Relaxed structures from a DFT study of an N dangling bond (backed by three Ga) near the interface of Al2SiO5 on GaN(0001)

They can include metastable forms and reference structures, such as a clean host or a free molecule. Learned potentials proposed many of the starting structures, and made any amorphous part.

A periodic cell (Al60Ga150H7N150O152Si30, charge -1), relaxed in HSE06:
549
Lattice="11.037 11.47 0 -11.92 11.47 0 0.5053 -0.5656 23.5528" pbc="T T T"
N -10.49 10.142 0.048
N 3.145 12.394 0.044
N 0.459 1.665 0.071
N 2.684 3.964 0.119
N -3.411 5.556 0.089
N -1.203 7.851 0.08
N -4.252 8.61 0.063
N 7.234 8.597 0.064
N 0.991 10.137 0.057
N -2.104 10.876 0.089
N 9.374 10.869 0.091
N -8.345 12.418 0.069
N 0.03 13.133 0.073
N 2.257 15.434 0.107
N -3.838 17.019 0.098
N -1.636 19.315 0.081
Ga -6.616 12.96 0.443
Ga 3.637 7.527 0.542
Ga -3.481 12.197 0.499
Ga 8.019 12.196 0.501
Ga 4.943 12.965 0.5
Ga 1.416 5.291 0.646
Ga -1.611 6.01 0.626
Ga -4.792 6.832 0.634
Ga -7.847 7.551 0.55
Ga 5.849 9.829 0.571
Ga -5.644 9.851 0.568
Ga -8.651 10.65 0.557
Ga 2.815 10.554 0.603
Ga -4.353 15.197 0.557
Ga 7.131 15.204 0.554
Ga -7.421 15.971 0.577
Ga 4.068 15.991 0.59
Ga 0.981 16.776 0.641
Ga -2.045 17.478 0.628
Ga -5.227 18.283 0.635
Ga -0.786 2.998 0.656
Ga 0.58 8.331 0.667
Ga -2.552 9.087 0.732
Ga -11.807 11.385 0.722
Ga -0.339 11.381 0.727
Ga -9.633 13.615 0.68
Ga 1.802 13.663 0.703
Ga -1.233 14.472 0.66
Ga 0.151 19.819 0.663
Ga -2.983 20.55 0.732
N -3.884 3.742 2.523
N -7.863 7.56 2.545
N 3.615 7.562 2.54
N -5.633 9.886 2.536
N 5.845 9.881 2.536
N -3.447 12.159 2.486
N 8.025 12.16 2.486
N -6.504 12.929 2.491
N 4.954 12.916 2.484
N -4.319 15.213 2.525
N -0.798 2.983 2.603
N 1.421 5.303 2.596
N -1.658 6.043 2.583
N -4.759 6.812 2.592
N 0.559 8.336 2.6
N -2.535 9.102 2.649
N -8.729 10.606 2.571
N 2.757 10.618 2.565
N -11.829 11.38 2.643
N -0.347 11.38 2.644
N -9.647 13.678 2.64
N 1.851 13.663 2.626
N -1.229 14.45 2.605
N -7.41 15.969 2.557
N 4.069 15.969 2.562
N 0.986 16.767 2.593
N -2.094 17.51 2.584
N -5.2 18.279 2.593
N 0.117 19.803 2.598
N -2.976 20.57 2.648
Ga -8.274 12.4 3.146
Ga -2.571 2.469 3.177
Ga 2.747 3.994 3.192
Ga -0.339 4.767 3.218
Ga -3.437 5.528 3.186
Ga -6.536 6.292 3.176
Ga 4.943 6.282 3.173
Ga 1.882 7.064 3.238
Ga -1.209 7.819 3.237
Ga -4.33 8.6 3.207
Ga 7.154 8.592 3.208
Ga -7.408 9.35 3.173
Ga 4.079 9.338 3.18
Ga -10.469 10.121 3.236
Ga 1.002 10.117 3.241
Ga -2.133 10.902 3.228
Ga 9.352 10.9 3.226
Ga -5.213 11.669 3.168
Ga 6.273 11.657 3.172
Ga 3.204 12.395 3.201
Ga -3.014 13.937 3.176
Ga -6.089 14.694 3.162
Ga 5.391 14.699 3.166
Ga 2.309 15.47 3.199
Ga -0.777 16.239 3.22
Ga -3.876 16.994 3.185
Ga 1.441 18.538 3.236
Ga -1.645 19.289 3.235
Ga 0.529 1.705 3.252
Ga 0.086 13.171 3.256
N -2.558 2.464 5.136
N -3.433 5.525 5.146
N -6.532 6.29 5.137
N 4.946 6.293 5.136
N -7.405 9.35 5.147
N 4.071 9.352 5.146
N -5.197 11.653 5.138
N 6.277 11.653 5.136
N -8.288 12.403 5.144
N -2.996 13.934 5.136
N -6.085 14.706 5.13
N 5.391 14.7 5.127
N -3.872 16.996 5.146
N 0.532 1.696 5.205
N 2.744 3.995 5.16
N -0.337 4.761 5.167
N 1.868 7.066 5.185
N -1.211 7.831 5.185
N -4.322 8.595 5.162
N 7.155 8.595 5.162
N -10.494 10.122 5.191
N 0.988 10.123 5.19
N -2.114 10.893 5.176
N 9.361 10.892 5.175
N 3.191 12.401 5.161
N 0.097 13.166 5.202
N 2.302 15.459 5.159
N -0.776 16.23 5.167
N 1.427 18.534 5.184
N -1.653 19.3 5.184
Ga 0.094 -0.089 5.827
Ga 2.315 2.207 5.794
Ga -0.792 2.978 5.787
Ga -3.882 3.738 5.766
Ga 4.51 4.511 5.769
Ga 1.433 5.271 5.793
Ga -1.662 6.038 5.777
Ga -4.771 6.803 5.766
Ga 6.707 6.8 5.766
Ga -7.835 7.572 5.793
Ga 3.644 7.568 5.796
Ga 0.555 8.343 5.827
Ga -2.556 9.102 5.794
Ga 8.924 9.101 5.793
Ga -5.651 9.87 5.786
Ga 5.829 9.867 5.788
Ga -8.721 10.627 5.804
Ga 2.756 10.619 5.82
Ga -0.348 11.381 5.83
Ga -3.44 12.161 5.793
Ga 8.04 12.161 5.793
Ga -6.533 12.926 5.765
Ga 4.951 12.926 5.779
Ga 1.87 13.68 5.811
Ga -1.235 14.448 5.787
Ga -4.324 15.207 5.765
Ga 4.069 15.981 5.771
Ga 0.991 16.744 5.793
Ga -2.103 17.508 5.775
Ga 0.115 19.816 5.825
N -0.786 2.979 7.74
N -3.88 3.734 7.721
N 4.502 4.514 7.726
N 1.433 5.277 7.743
N -1.65 6.04 7.721
N -4.775 6.799 7.72
N 6.702 6.799 7.72
N -7.834 7.564 7.742
N 3.644 7.565 7.744
N 8.927 9.096 7.749
N -5.654 9.871 7.744
N 5.823 9.871 7.744
N -3.425 12.16 7.746
N 8.052 12.159 7.745
N -6.539 12.934 7.723
N 4.939 12.933 7.728
N -1.225 14.448 7.739
N -4.32 15.204 7.722
N 4.061 15.982 7.725
N 0.993 16.745 7.742
N -2.091 17.509 7.72
N 0.085 -0.094 7.796
N 2.304 2.205 7.775
N 0.566 8.36 7.782
N -2.55 9.097 7.75
N -8.732 10.618 7.779
N 2.746 10.616 7.786
N -0.355 11.376 7.797
N 1.863 13.674 7.782
N 0.125 19.829 7.78
Ga -3.429 5.535 8.304
Ga -5.208 11.669 8.34
Ga 6.273 11.667 8.344
Ga -3.871 17.005 8.303
Ga 0.524 1.699 8.385
Ga -2.544 2.475 8.372
Ga 2.751 4.004 8.384
Ga -0.328 4.761 8.353
Ga -6.535 6.283 8.395
Ga 4.943 6.281 8.397
Ga 1.887 7.059 8.385
Ga -1.207 7.826 8.359
Ga -4.327 8.583 8.357
Ga 7.152 8.581 8.357
Ga -7.412 9.331 8.419
Ga 4.068 9.328 8.425
Ga -2.132 10.87 8.421
Ga 9.348 10.87 8.42
Ga -8.281 12.395 8.399
Ga 3.198 12.393 8.408
Ga 0.081 13.168 8.39
Ga -2.986 13.946 8.371
Ga -6.1 14.718 8.355
Ga 5.379 14.719 8.359
Ga 2.31 15.476 8.387
Ga -0.769 16.231 8.351
Ga 1.447 18.53 8.382
Ga -1.648 19.296 8.357
Ga -10.488 10.141 8.463
Ga 0.988 10.139 8.469
N -3.406 5.547 10.231
N -3.848 17.017 10.23
N -2.53 2.492 10.334
N -0.312 4.755 10.305
N 1.893 7.055 10.319
N -1.173 7.813 10.297
N -4.338 8.569 10.298
N 7.139 8.569 10.298
N -5.211 11.699 10.267
N 6.268 11.697 10.269
N -2.971 13.963 10.333
N -6.107 14.737 10.306
N 5.372 14.736 10.307
N -0.753 16.225 10.303
N 1.452 18.524 10.315
N -1.614 19.283 10.295
N 0.503 1.694 10.353
N 2.738 4.005 10.357
N -6.54 6.258 10.356
N 4.937 6.259 10.358
N -7.41 9.299 10.375
N 4.068 9.299 10.379
N -2.172 10.861 10.403
N 9.307 10.86 10.402
N -8.282 12.387 10.374
N 3.197 12.387 10.379
N 0.062 13.164 10.356
N 2.298 15.475 10.357
N -10.502 10.173 10.48
N 0.976 10.172 10.485
Ga -1.649 6.039 10.845
Ga -4.324 15.264 10.848
Ga -2.09 17.51 10.842
Ga 2.287 2.205 10.879
Ga -3.881 3.794 10.85
Ga -4.761 6.778 10.883
Ga 6.717 6.777 10.883
Ga 0.579 8.323 10.94
Ga -5.637 9.886 10.892
Ga 5.843 9.884 10.896
Ga -6.519 12.939 10.932
Ga 4.962 12.939 10.935
Ga 1.846 13.676 10.882
Ga 0.989 16.772 10.95
Ga 0.139 19.794 10.934
Ga -0.778 3.007 10.971
Ga 4.496 4.505 11.037
Ga 1.431 5.301 10.953
Ga -2.571 9.02 10.995
Ga 8.908 9.019 10.993
Ga -0.437 11.409 11.043
Ga 11.043 11.409 11.04
Ga -3.484 12.188 10.959
Ga 7.997 12.187 10.959
Ga -1.22 14.477 10.971
Ga 4.056 15.977 11.037
Ga -7.843 7.523 11.101
Ga 3.634 7.521 11.107
Ga -8.666 10.594 11.104
Ga 2.813 10.593 11.108
H -2.456 8.658 12.481
H -2.901 20.126 12.479
O -5.474 10.34 12.606
O 6.005 10.341 12.609
O 2.231 2.095 12.742
O -3.907 3.831 12.699
O -1.685 5.672 12.691
O -4.626 6.41 12.67
O 1.792 13.562 12.744
O -4.35 15.302 12.697
O -2.126 17.143 12.688
O -5.069 17.88 12.67
O 0.513 19.655 12.742
O 0.95 8.184 12.75
O -3.579 12.562 12.829
O 7.901 12.56 12.829
O -6.467 13.296 12.794
O 5.014 13.293 12.795
O -0.397 0.382 12.895
O -0.373 3.16 12.878
O 4.155 4.163 12.913
O 1.18 5.455 12.855
O 3.554 7.076 12.884
O -8.188 10.453 12.875
O 3.292 10.45 12.878
O -0.839 11.854 12.897
O -0.812 14.631 12.878
O 3.718 15.63 12.909
O 0.741 16.925 12.851
O 3.118 18.544 12.877
Al -4.813 13.739 13.414
Al 6.669 13.737 13.414
Al 0.615 1.779 13.51
Al -0.342 4.834 13.483
Al -3.281 5.432 13.497
Al 0.174 13.25 13.511
Al -0.782 16.305 13.478
Al -3.722 16.902 13.495
Al -8.058 13.712 13.599
Al 3.424 13.71 13.599
Al 2.15 6.647 13.789
Al 1.715 18.117 13.781
Al -2.421 11.667 13.883
Al 9.061 11.662 13.882
O -3.337 10.101 13.998
O 8.144 10.096 13.998
Si -5.022 10.079 14.09
Si 6.459 10.076 14.091
Si 0.551 8.815 14.181
Si 0.112 20.283 14.173
Al -5.114 7.043 14.273
Al 6.363 7.041 14.273
Si 4.277 4.764 14.443
O -10.141 10.193 14.441
O 1.339 10.194 14.444
Si -8.611 10.799 14.373
Si 2.869 10.798 14.375
Si 3.842 16.232 14.438
O -0.983 8.888 14.472
O -1.423 20.349 14.464
O -3.343 7.042 14.608
O -5.522 8.648 14.615
O 5.956 8.646 14.615
O -8.468 12.368 14.639
O 3.013 12.366 14.641
O -3.785 18.508 14.608
O 5.559 5.603 14.828
Al -2.643 8.643 14.841
Al 8.839 8.638 14.841
O 5.123 17.071 14.825
O -2.713 4.488 14.87
O -3.15 15.954 14.864
O 2.954 5.51 15.099
O 1.152 7.532 15.072
O -4.811 13.878 15.086
O 6.672 13.873 15.086
O -7.828 14.722 15.131
O 3.657 14.721 15.128
O 2.517 16.979 15.089
O 0.718 19 15.061
O 0.781 1.711 15.182
O -5.438 11.181 15.16
O 6.045 11.178 15.164
O 0.344 13.18 15.182
O -0.279 5.247 15.259
O -0.718 16.717 15.253
O -2.203 12.235 15.462
O 9.274 12.227 15.462
O -7.921 10.285 15.829
O 3.56 10.283 15.832
Si -1.705 4.756 16.024
Si -2.144 16.228 16.018
Al 0.105 6.754 16.437
O -2.86 9.256 16.405
O 8.619 9.254 16.404
Al -0.329 18.221 16.422
Al 1.081 0.835 16.574
Al -6.299 11.098 16.649
Al 5.18 11.095 16.648
Al 0.639 12.294 16.57
Si -5.241 13.91 16.584
Si 6.238 13.902 16.583
Al -8.275 13.868 16.744
Al 3.194 13.872 16.741
O -1.37 3.368 16.84
O -6.605 12.987 16.836
O 4.872 12.984 16.834
O -1.801 14.838 16.832
O -10.692 10.589 16.878
O 0.787 10.58 16.878
O 1.346 14.977 16.944
O -2.213 17.581 16.944
O 1.765 3.513 16.957
Al 2.779 5.038 16.97
O -1.769 6.111 16.953
Al -2.424 12.838 17.013
Al 9.052 12.814 17.018
Al 2.352 16.514 16.962
O 6.161 15.349 17.232
O -5.336 15.358 17.226
O 2.262 12.45 17.297
O -9.216 12.456 17.297
O 1.473 6.186 17.42
O -0.305 8.159 17.393
Al -8.813 10.638 17.381
Al 2.668 10.635 17.383
O 1.035 17.652 17.406
O -0.747 19.628 17.364
O -4.137 13.086 17.532
O 7.337 13.073 17.535
Al 0.23 3.24 17.688
O 3.896 6.598 17.705
O -4.756 6.757 17.735
Al -0.194 14.71 17.672
O 3.569 15.346 17.748
O 3.456 18.056 17.68
O 4 3.876 17.752
O 6.72 6.766 17.754
Si -3.325 9.707 17.827
Si 8.158 9.699 17.828
O -4.933 10.144 17.771
O 6.546 10.131 17.772
O -0.167 1.387 17.874
O -0.599 12.859 17.866
Si 0.408 9.427 17.972
Si -0.037 20.891 17.955
Al -3.038 6.727 18.229
O -9.445 9.047 18.178
O 2.036 9.051 18.193
O -7.259 10.798 18.2
O 4.223 10.795 18.204
O -2.541 11.193 18.231
O 8.935 11.19 18.233
Al -3.474 18.191 18.229
Al 1.988 18.789 18.446
Si -6.152 6.882 18.512
Si 5.327 6.884 18.534
Al 2.422 7.318 18.463
Al -6.37 15.539 18.613
Al 5.116 15.543 18.604
O -3.021 8.44 18.798
O 8.466 8.435 18.799
O -0.165 4.101 19.136
O -0.582 15.567 19.124
O -6.513 8.294 19.225
Al -6.039 10.043 19.213
Al 5.447 10.048 19.217
O -0.22 10.209 19.2
O -0.684 21.651 19.184
O -2.636 5.31 19.273
O 4.972 8.295 19.269
Al -1.161 11.631 19.251
Al 10.322 11.616 19.26
O -3.054 16.769 19.259
O -2.315 2.546 19.444
Al -4.356 13.201 19.409
Al 7.101 13.199 19.403
O -2.72 14 19.421
O 4.934 17.049 19.549
O 5.377 5.576 19.562
O -5.684 14.298 19.647
O 5.752 14.28 19.65
Si -2.125 15.544 19.643
Si -1.706 4.085 19.657
O 6.658 11.55 19.987
O -4.824 11.563 19.995
O 1.628 18.4 20.039
O 2.065 6.955 20.065
O -0.791 0.907 20.902
O -1.218 12.372 20.907
O -6.119 9.989 21.058
O 5.345 10.013 21.077
O 1.42 2.573 21.33
O -1.343 3.808 21.284
O 2.295 4.734 21.347
O -2.099 7.314 21.321
O -3.447 9.841 21.346
O -10.233 11.072 21.277
O 1.309 11.091 21.321
O -4.219 13.491 21.339
O 7.229 13.463 21.347
O 0.989 14.037 21.332
O -1.759 15.272 21.272
O 1.886 16.198 21.34
O -2.532 18.762 21.323
O -5.134 7.492 21.356
O 6.342 7.494 21.364
O -8.576 9.008 21.37
O 2.923 9.027 21.388
O 8.026 9.829 21.352
O 4.169 14.085 21.429
O -7.275 14.361 21.387
Al -2.033 2.142 21.543
Al -5.824 5.88 21.52
Al 5.672 5.86 21.52
O 0.262 6.028 21.485
Si 2.417 6.358 21.514
O 4.051 6.671 21.516
O 0.228 8.649 21.472
Si -4.735 10.786 21.485
Si 6.75 10.784 21.485
Si 5.799 14.407 21.524
Si -5.632 14.477 21.519
O -5.119 16.006 21.499
O 6.237 15.952 21.509
O -0.142 17.497 21.494
Si 1.966 17.834 21.504
O 3.602 18.153 21.511
O -0.213 20.106 21.466
Al 0.462 4.238 21.611
Al -6.89 8.445 21.579
Al 4.609 8.427 21.552
Al -2.459 13.615 21.553
Al 0.035 15.704 21.61
Al -3.564 8.135 21.72
Al 7.924 8.118 21.721
Al 0.848 0.99 21.773
Al 3.045 3.221 21.832
Si -9.968 9.595 21.831
Si 1.518 9.585 21.837
Al 0.401 12.459 21.771
Al 2.615 14.68 21.816
Si -0.615 7.319 21.877
Si -1.046 18.782 21.879
H -2.943 5.004 22.624
H -1.596 10.229 22.626
H 9.892 10.225 22.627
H 3.595 11.83 22.579
H -3.391 16.465 22.633
N -4.744 11.13 23.248
N 6.734 11.124 23.255
N -2.015 1.935 23.439
N 2.31 6.529 23.384
N -2.445 13.403 23.444
N -5.595 14.174 23.404
N 5.874 14.162 23.426
N 1.872 17.996 23.384
N 0.203 4.176 23.539
N -6.012 5.722 23.545
N 5.474 5.709 23.537
N -6.859 8.748 23.513
N 4.629 8.737 23.511
N -0.226 15.64 23.537
